Relaxed structures: Pm-3m YMg(100) on Cmc21 Y3GaO6(110)

8 cells of YMg(100) on 3 of Y3GaO6(110), with [011] along [001]; the film is strained by +0.3% and −1.4% in the plane and +0.7% along its normal. The learned potential PET-MAD placed the film on the substrate, for up to three pairs of terminations. DFT then relaxed up to 6 Å on each side of the interface, with the rest of the substrate held and the rest of the film rigid, and the same atoms of each slab alone.

The interface (18 Ga, 32 Mg, 108 O and 86 Y atoms), relaxed in r2SCAN+rVV10:
244
Lattice="5.3959 0 0 0 21.22 0 0 0 50.4" pbc="T T F"
O 1.513 6.768 7.602
O 1.513 13.842 7.602
O 1.513 20.915 7.602
O 1.373 2.819 7.845
O 1.373 9.892 7.845
O 1.373 16.965 7.845
Y 2.256 4.748 7.883
Y 2.256 11.822 7.883
Y 2.256 18.895 7.883
Ga 2.205 1.254 8.334
Ga 2.205 8.328 8.334
Ga 2.205 15.401 8.334
O 3.992 1.378 8.664
O 3.992 8.451 8.664
O 3.992 15.525 8.664
O 3.93 4.736 9.147
O 3.93 11.809 9.147
O 3.93 18.882 9.147
Y 5.176 6.663 9.259
Y 5.176 13.736 9.259
Y 5.176 20.81 9.259
O 1.176 4.93 9.705
O 1.176 12.003 9.705
O 1.176 19.077 9.705
Y 5.353 3.001 9.792
Y 5.353 10.075 9.792
Y 5.353 17.148 9.792
O 1.268 1.089 10.023
O 1.268 8.162 10.023
O 1.268 15.235 10.023
O 3.994 6.801 11.156
O 3.994 13.874 11.156
O 3.994 20.948 11.156
Y 2.69 4.803 11.32
Y 2.69 11.876 11.32
Y 2.69 18.95 11.32
O 3.917 2.923 11.529
O 3.917 9.997 11.529
O 3.917 17.07 11.529
O 1.214 3.186 11.828
O 1.214 10.259 11.828
O 1.214 17.332 11.828
Y 2.436 1.34 11.929
Y 2.436 8.414 11.929
Y 2.436 15.487 11.929
O 1.395 6.394 12.544
O 1.395 13.467 12.544
O 1.395 20.541 12.544
Ga 4.977 6.576 12.706
Ga 4.977 13.649 12.706
Ga 4.977 20.723 12.706
O 4.008 5.096 13.31
O 4.008 12.169 13.31
O 4.008 19.242 13.31
Y 5.145 3.146 13.434
Y 5.145 10.22 13.434
Y 5.145 17.293 13.434
O 4.201 0.837 13.77
O 4.201 7.91 13.77
O 4.201 14.984 13.77
O 1.503 1.512 14.308
O 1.503 8.586 14.308
O 1.503 15.659 14.308
Y 2.447 6.276 14.645
Y 2.447 13.35 14.645
Y 2.447 20.423 14.645
O 1.31 4.327 14.768
O 1.31 11.4 14.768
O 1.31 18.474 14.768
Ga 2.279 2.847 15.372
Ga 2.279 9.92 15.372
Ga 2.279 16.993 15.372
O 4.099 3.04 15.526
O 4.099 10.113 15.526
O 4.099 17.186 15.526
Y 5.145 1.023 16.096
Y 5.145 8.097 16.096
Y 5.145 15.17 16.096
O 3.918 6.235 16.265
O 3.918 13.309 16.265
O 3.918 20.382 16.265
O 1.22 6.527 16.497
O 1.22 13.6 16.497
O 1.22 20.673 16.497
Y 0 4.613 16.78
Y 0 11.686 16.78
Y 0 18.759 16.78
O 1.31 2.587 16.95
O 1.31 9.661 16.95
O 1.31 16.734 16.95
O 4.008 1.337 18.024
O 4.008 8.41 18.024
O 4.008 15.483 18.024
Y 2.698 6.385 18.194
Y 2.698 13.458 18.194
Y 2.698 20.531 18.194
O 3.918 4.471 18.477
O 3.918 11.544 18.477
O 3.918 18.617 18.477
O 1.22 4.762 18.71
O 1.22 11.836 18.71
O 1.22 18.909 18.71
Y 2.447 2.901 18.878
Y 2.447 9.974 18.878
Y 2.447 17.047 18.878
O 1.402 0.884 19.448
O 1.402 7.958 19.448
O 1.402 15.031 19.448
Ga 4.977 1.077 19.602
Ga 4.977 8.151 19.602
Ga 4.977 15.224 19.602
O 4.008 6.67 20.206
O 4.008 13.744 20.206
O 4.008 20.817 20.206
Y 5.145 4.721 20.329
Y 5.145 11.794 20.329
Y 5.145 18.868 20.329
O 4.201 2.412 20.666
O 4.201 9.485 20.666
O 4.201 16.558 20.666
O 1.503 3.087 21.204
O 1.503 10.16 21.204
O 1.503 17.234 21.204
Y 2.447 0.778 21.541
Y 2.447 7.851 21.541
Y 2.447 14.924 21.541
O 1.31 5.902 21.664
O 1.31 12.975 21.664
O 1.31 20.049 21.664
Ga 2.275 4.406 22.241
Ga 2.279 18.571 22.238
Ga 2.281 11.493 22.266
O 4.1 11.675 22.439
O 4.086 18.756 22.409
O 4.085 4.596 22.471
Y 5.145 9.685 22.994
Y 5.157 16.743 23.029
O 3.914 7.838 23.146
O 3.95 14.855 23.122
O 3.887 0.818 23.229
Y 5.133 2.599 23.163
O 1.209 8.098 23.387
O 1.244 15.134 23.369
O 1.236 1.054 23.467
Y 0 6.196 23.628
Y 0.027 13.267 23.651
Y 5.383 20.357 23.657
O 1.317 4.181 23.833
O 1.247 18.337 23.76
O 1.369 11.174 23.869
O 4.061 9.925 24.991
O 4.022 16.985 24.956
Y 2.664 7.985 25.05
Y 2.722 15.071 25.058
Y 2.657 0.844 25.245
O 3.82 20.131 25.222
O 4.149 2.866 25.288
O 3.869 6.067 25.253
O 3.922 13.145 25.348
O 1.174 6.363 25.644
O 1.258 13.331 25.617
O 1.123 20.441 25.629
Y 2.47 4.421 25.712
Y 2.368 18.456 25.677
Y 2.531 11.516 25.801
O 1.408 16.433 26.023
O 1.408 9.448 26.599
Ga 4.973 9.69 26.615
Ga 5.16 17.07 26.553
O 1.606 2.47 26.65
Ga 5.034 2.733 27.018
Y 4.991 6.349 27.066
O 3.839 8.239 27.112
Y 5.145 13.495 27.096
Y 4.918 20.068 27.066
O 4.27 0.93 27.405
O 4.392 11.268 27.411
O 4.324 15.476 27.361
O 2.918 19.166 27.708
O 3.214 4.842 27.865
Y 2.271 8.698 28.679
Y 1.871 3.182 28.77
Y 4.583 16.289 29.365
Y 4.445 0.889 29.576
Y 4.714 11.218 29.582
Y 2.068 19.085 29.553
Y 4.429 4.968 29.675
Y 2.061 13.676 29.878
Mg 4.817 8.233 31.009
Mg 1.8 5.927 31.221
Mg 1.819 0.586 31.414
Mg 2.02 10.874 31.364
Mg 1.939 16.399 31.44
Mg 4.727 19.133 31.366
Mg 4.754 13.78 31.523
Mg 4.76 2.943 31.772
Y 2.02 3.239 33.223
Y 2.026 8.372 33.306
Y 4.721 11.003 33.272
Y 2.016 13.646 33.343
Y 4.672 16.439 33.295
Y 4.643 5.816 33.362
Y 1.995 19.058 33.367
Y 4.633 0.374 33.467
Mg 1.986 0.457 35.254
Mg 4.684 3.109 35.254
Mg 1.986 5.762 35.254
Mg 4.684 8.414 35.254
Mg 1.986 11.067 35.254
Mg 4.684 13.719 35.254
Mg 1.986 16.372 35.254
Mg 4.684 19.024 35.254
Y 4.684 0.457 37.168
Y 1.986 3.109 37.168
Y 4.684 5.762 37.168
Y 1.986 8.414 37.168
Y 4.684 11.067 37.168
Y 1.986 13.719 37.168
Y 4.684 16.372 37.168
Y 1.986 19.024 37.168
Mg 1.988 0.457 39.054
Mg 4.686 3.109 39.054
Mg 1.988 5.762 39.054
Mg 4.686 8.414 39.054
Mg 1.988 11.067 39.054
Mg 4.686 13.719 39.054
Mg 1.988 16.372 39.054
Mg 4.686 19.024 39.054
Y 4.685 0.455 40.978
Y 1.987 3.107 40.978
Y 4.685 5.76 40.978
Y 1.987 8.412 40.978
Y 4.685 11.065 40.978
Y 1.987 13.717 40.978
Y 4.685 16.37 40.978
Y 1.987 19.022 40.978
Mg 1.99 0.455 42.935
Mg 4.688 3.108 42.935
Mg 1.99 5.76 42.935
Mg 4.688 8.413 42.935
Mg 1.99 11.065 42.935
Mg 4.688 13.718 42.935
Mg 1.99 16.37 42.935
Mg 4.688 19.023 42.935

The strained slab of Pm-3m YMg(100) alone (32 Mg and 32 Y atoms), relaxed in r2SCAN+rVV10:
64
Lattice="5.3959 0 0 0 21.22 0 0 0 26.88" pbc="T T F"
Y 4.946 0.344 6.799
Y 2.248 2.996 6.798
Y 4.945 5.649 6.798
Y 2.247 8.302 6.798
Y 4.945 10.954 6.798
Y 2.248 13.607 6.798
Y 4.946 16.26 6.798
Y 2.247 18.912 6.798
Mg 2.247 0.344 8.616
Mg 4.946 2.997 8.615
Mg 2.246 5.649 8.615
Mg 4.944 8.301 8.615
Mg 2.247 10.954 8.615
Mg 4.945 13.607 8.614
Mg 2.248 16.259 8.615
Mg 4.945 18.911 8.616
Y 4.945 0.344 10.502
Y 2.248 2.997 10.502
Y 4.944 5.649 10.502
Y 2.246 8.302 10.502
Y 4.945 10.954 10.502
Y 2.247 13.607 10.502
Y 4.945 16.259 10.502
Y 2.247 18.912 10.502
Mg 2.246 0.344 12.428
Mg 4.944 2.997 12.428
Mg 2.246 5.649 12.428
Mg 4.944 8.302 12.428
Mg 2.246 10.954 12.428
Mg 4.944 13.607 12.428
Mg 2.246 16.259 12.428
Mg 4.944 18.912 12.428
Y 4.944 0.344 14.342
Y 2.246 2.997 14.342
Y 4.944 5.649 14.342
Y 2.246 8.302 14.342
Y 4.944 10.954 14.342
Y 2.246 13.607 14.342
Y 4.944 16.259 14.342
Y 2.246 18.912 14.342
Mg 2.248 0.344 16.229
Mg 4.946 2.996 16.229
Mg 2.248 5.649 16.229
Mg 4.946 8.302 16.229
Mg 2.248 10.954 16.229
Mg 4.946 13.607 16.229
Mg 2.248 16.259 16.229
Mg 4.946 18.912 16.229
Y 4.945 0.342 18.152
Y 2.247 2.995 18.152
Y 4.945 5.647 18.152
Y 2.247 8.3 18.152
Y 4.945 10.952 18.152
Y 2.247 13.605 18.152
Y 4.945 16.257 18.152
Y 2.247 18.91 18.152
Mg 2.249 0.343 20.109
Mg 4.947 2.995 20.109
Mg 2.249 5.648 20.109
Mg 4.947 8.3 20.109
Mg 2.249 10.953 20.109
Mg 4.947 13.605 20.109
Mg 2.249 16.258 20.109
Mg 4.947 18.91 20.109

The interface (18 Ga, 32 Mg, 108 O and 86 Y atoms), relaxed in r2SCAN+rVV10:
244
Lattice="5.3959 0 0 0 21.22 0 0 0 48" pbc="T T F"
O 1.513 6.768 6.506
O 1.513 13.842 6.506
O 1.513 20.915 6.506
O 1.373 2.819 6.748
O 1.373 9.892 6.748
O 1.373 16.965 6.748
Y 2.256 4.748 6.787
Y 2.256 11.822 6.787
Y 2.256 18.895 6.787
Ga 2.205 1.254 7.238
Ga 2.205 8.328 7.238
Ga 2.205 15.401 7.238
O 3.992 1.378 7.568
O 3.992 8.451 7.568
O 3.992 15.525 7.568
O 3.93 4.736 8.051
O 3.93 11.809 8.051
O 3.93 18.882 8.051
Y 5.176 6.663 8.163
Y 5.176 13.736 8.163
Y 5.176 20.81 8.163
O 1.176 4.93 8.609
O 1.176 12.003 8.609
O 1.176 19.077 8.609
Y 5.353 3.001 8.696
Y 5.353 10.075 8.696
Y 5.353 17.148 8.696
O 1.268 1.089 8.927
O 1.268 8.162 8.927
O 1.268 15.235 8.927
O 3.994 6.801 10.06
O 3.994 13.874 10.06
O 3.994 20.948 10.06
Y 2.69 4.803 10.224
Y 2.69 11.876 10.224
Y 2.69 18.95 10.224
O 3.917 2.923 10.433
O 3.917 9.997 10.433
O 3.917 17.07 10.433
O 1.214 3.186 10.732
O 1.214 10.259 10.732
O 1.214 17.332 10.732
Y 2.436 1.34 10.833
Y 2.436 8.414 10.833
Y 2.436 15.487 10.833
O 1.395 6.394 11.448
O 1.395 13.467 11.448
O 1.395 20.541 11.448
Ga 4.977 6.576 11.61
Ga 4.977 13.649 11.61
Ga 4.977 20.723 11.61
O 4.008 5.096 12.214
O 4.008 12.169 12.214
O 4.008 19.242 12.214
Y 5.145 3.146 12.337
Y 5.145 10.22 12.337
Y 5.145 17.293 12.337
O 4.201 0.837 12.674
O 4.201 7.91 12.674
O 4.201 14.984 12.674
O 1.503 1.512 13.212
O 1.503 8.586 13.212
O 1.503 15.659 13.212
Y 2.447 6.276 13.549
Y 2.447 13.35 13.549
Y 2.447 20.423 13.549
O 1.31 4.327 13.672
O 1.31 11.4 13.672
O 1.31 18.474 13.672
Ga 2.279 2.847 14.276
Ga 2.279 9.92 14.276
Ga 2.279 16.993 14.276
O 4.099 3.04 14.43
O 4.099 10.113 14.43
O 4.099 17.186 14.43
Y 5.145 1.023 15
Y 5.145 8.097 15
Y 5.145 15.17 15
O 3.918 6.235 15.168
O 3.918 13.309 15.168
O 3.918 20.382 15.168
O 1.22 6.527 15.401
O 1.22 13.6 15.401
O 1.22 20.673 15.401
Y 0 4.613 15.685
Y 0 11.686 15.685
Y 0 18.759 15.685
O 1.31 2.587 15.854
O 1.31 9.661 15.854
O 1.31 16.734 15.854
O 4.008 1.337 16.928
O 4.008 8.41 16.928
O 4.008 15.483 16.928
Y 2.698 6.385 17.098
Y 2.698 13.458 17.098
Y 2.698 20.531 17.098
O 3.918 4.471 17.381
O 3.918 11.544 17.381
O 3.918 18.617 17.381
O 1.22 4.762 17.614
O 1.22 11.836 17.614
O 1.22 18.909 17.614
Y 2.447 2.901 17.782
Y 2.447 9.974 17.782
Y 2.447 17.047 17.782
O 1.402 0.884 18.352
O 1.402 7.958 18.352
O 1.402 15.031 18.352
Ga 4.977 1.077 18.506
Ga 4.977 8.151 18.506
Ga 4.977 15.224 18.506
O 4.008 6.67 19.11
O 4.008 13.744 19.11
O 4.008 20.817 19.11
Y 5.145 4.721 19.233
Y 5.145 11.794 19.233
Y 5.145 18.868 19.233
O 4.201 2.412 19.57
O 4.201 9.485 19.57
O 4.201 16.558 19.57
O 1.503 3.087 20.108
O 1.503 10.16 20.108
O 1.503 17.234 20.108
Y 2.447 0.778 20.445
Y 2.447 7.851 20.445
Y 2.447 14.924 20.445
O 1.31 5.902 20.568
O 1.31 12.975 20.568
O 1.31 20.049 20.568
Ga 2.264 4.423 21.13
Ga 2.288 11.495 21.155
Ga 2.293 18.561 21.164
O 4.068 4.592 21.345
O 4.103 11.688 21.335
O 4.109 18.763 21.336
Y 5.121 2.591 21.931
Y 5.157 9.688 21.943
Y 5.153 16.727 21.882
O 3.938 14.889 22.023
O 3.941 0.7 22.069
O 3.92 7.846 22.052
O 1.242 8.118 22.3
O 1.231 15.171 22.308
O 1.255 1.032 22.382
Y 5.388 6.259 22.538
Y 0.025 13.251 22.581
Y 0.059 20.304 22.602
O 1.225 4.138 22.662
O 1.344 11.267 22.736
O 1.361 18.303 22.762
O 4.062 17.005 23.826
O 3.945 2.831 23.919
O 4.045 9.923 23.886
Y 2.807 0.797 24.009
Y 2.722 15.022 23.968
Y 2.695 8.029 24.07
O 3.91 6.059 24.17
O 3.923 13.178 24.201
O 3.939 20.188 24.24
Y 2.426 4.53 24.442
O 1.2 6.383 24.507
O 1.234 13.396 24.593
O 1.261 20.435 24.616
Y 2.531 11.486 24.666
Y 2.54 18.518 24.695
O 1.429 9.608 25.206
O 1.454 16.524 25.384
Ga 5.024 16.752 25.442
Ga 5.037 9.706 25.509
Ga 4.675 2.915 25.695
O 0.857 3.829 25.868
Y 5.095 6.025 26.023
O 4.23 8.101 26.035
O 3.967 15.321 26
O 4.175 1.198 26.106
Y 5.103 13.426 26.083
Y 5.121 20.403 26.143
O 4.352 11.322 26.196
O 4.36 18.288 26.226
O 3.581 4.282 26.384
Mg 2.331 15.789 27.227
Mg 1.95 3.879 27.615
Mg 3.925 8.056 28.015
Mg 3.988 11.432 28.15
Mg 4.03 1.407 28.195
Mg 4.274 18.009 28.228
Mg 1.397 9.732 28.459
Mg 1.86 20.262 28.558
Y 4.301 4.409 29.978
Y 1.493 12.519 30
Y 4.277 14.979 29.989
Y 1.459 6.952 30.077
Y 1.646 17.496 30.143
Y 1.548 1.816 30.22
Y 4.441 20.331 30.369
Y 4.187 9.648 30.544
Mg 4.248 1.812 32.115
Mg 1.598 4.415 32.095
Mg 4.216 6.931 32.116
Mg 1.522 9.726 32.108
Mg 4.229 12.414 32.081
Mg 1.586 14.965 32.089
Mg 4.298 17.596 32.091
Mg 1.689 20.266 32.07
Y 1.574 1.732 34
Y 4.272 4.385 34
Y 1.574 7.037 34
Y 4.272 9.69 34
Y 1.574 12.342 34
Y 4.272 14.995 34
Y 1.574 17.648 34
Y 4.272 20.3 34
Mg 4.272 1.732 35.915
Mg 1.574 4.385 35.915
Mg 4.272 7.037 35.915
Mg 1.574 9.69 35.915
Mg 4.272 12.342 35.915
Mg 1.574 14.995 35.915
Mg 4.272 17.648 35.915
Mg 1.574 20.3 35.915
Y 1.574 1.733 37.819
Y 4.271 4.385 37.819
Y 1.574 7.038 37.819
Y 4.271 9.69 37.819
Y 1.574 12.343 37.819
Y 4.271 14.995 37.819
Y 1.574 17.648 37.819
Y 4.271 20.3 37.819
Mg 4.275 1.734 39.727
Mg 1.577 4.386 39.727
Mg 4.275 7.039 39.727
Mg 1.577 9.691 39.727
Mg 4.275 12.344 39.727
Mg 1.577 14.996 39.727
Mg 4.275 17.649 39.727
Mg 1.577 20.301 39.727
Y 1.577 1.732 41.57
Y 4.275 4.384 41.57
Y 1.577 7.037 41.57
Y 4.275 9.689 41.57
Y 1.577 12.341 41.57
Y 4.275 14.994 41.57
Y 1.577 17.646 41.57
Y 4.275 20.299 41.57

The strained slab of Pm-3m YMg(100) alone (32 Mg and 32 Y atoms), relaxed in r2SCAN+rVV10:
64
Lattice="5.3959 0 0 0 21.22 0 0 0 26.88" pbc="T T F"
Mg 4.304 1.737 6.728
Mg 1.595 4.386 6.729
Mg 4.305 7.043 6.717
Mg 1.597 9.703 6.728
Mg 4.306 12.346 6.726
Mg 1.597 15.001 6.726
Mg 4.298 17.65 6.725
Mg 1.598 20.314 6.727
Y 1.601 1.738 8.738
Y 4.296 4.393 8.737
Y 1.602 7.044 8.735
Y 4.3 9.694 8.735
Y 1.602 12.349 8.736
Y 4.297 15.002 8.735
Y 1.6 17.653 8.734
Y 4.297 20.305 8.736
Mg 4.299 12.348 10.65
Mg 1.598 15.001 10.65
Mg 4.299 1.738 10.65
Mg 1.598 4.392 10.65
Mg 4.299 7.043 10.651
Mg 1.6 9.697 10.65
Mg 4.298 17.653 10.65
Mg 1.599 20.305 10.65
Y 1.599 1.738 12.543
Y 4.297 4.391 12.543
Y 1.599 7.043 12.543
Y 4.297 9.696 12.543
Y 1.599 12.348 12.543
Y 4.297 15.001 12.543
Y 1.599 17.654 12.543
Y 4.297 20.306 12.543
Mg 4.297 1.738 14.458
Mg 1.599 4.391 14.458
Mg 4.297 7.043 14.458
Mg 1.599 9.696 14.458
Mg 4.297 12.348 14.458
Mg 1.599 15.001 14.458
Mg 4.297 17.654 14.458
Mg 1.599 20.306 14.458
Y 1.598 1.739 16.362
Y 4.296 4.391 16.362
Y 1.598 7.044 16.362
Y 4.296 9.696 16.362
Y 1.598 12.349 16.362
Y 4.296 15.001 16.362
Y 1.598 17.654 16.362
Y 4.296 20.306 16.362
Mg 4.3 1.74 18.27
Mg 1.602 4.392 18.27
Mg 4.3 7.045 18.27
Mg 1.602 9.697 18.27
Mg 4.3 12.35 18.27
Mg 1.602 15.002 18.27
Mg 4.3 17.655 18.27
Mg 1.602 20.307 18.27
Y 1.602 1.737 20.113
Y 4.3 4.39 20.113
Y 1.602 7.042 20.113
Y 4.3 9.695 20.113
Y 1.602 12.347 20.113
Y 4.3 15 20.113
Y 1.602 17.652 20.113
Y 4.3 20.305 20.113
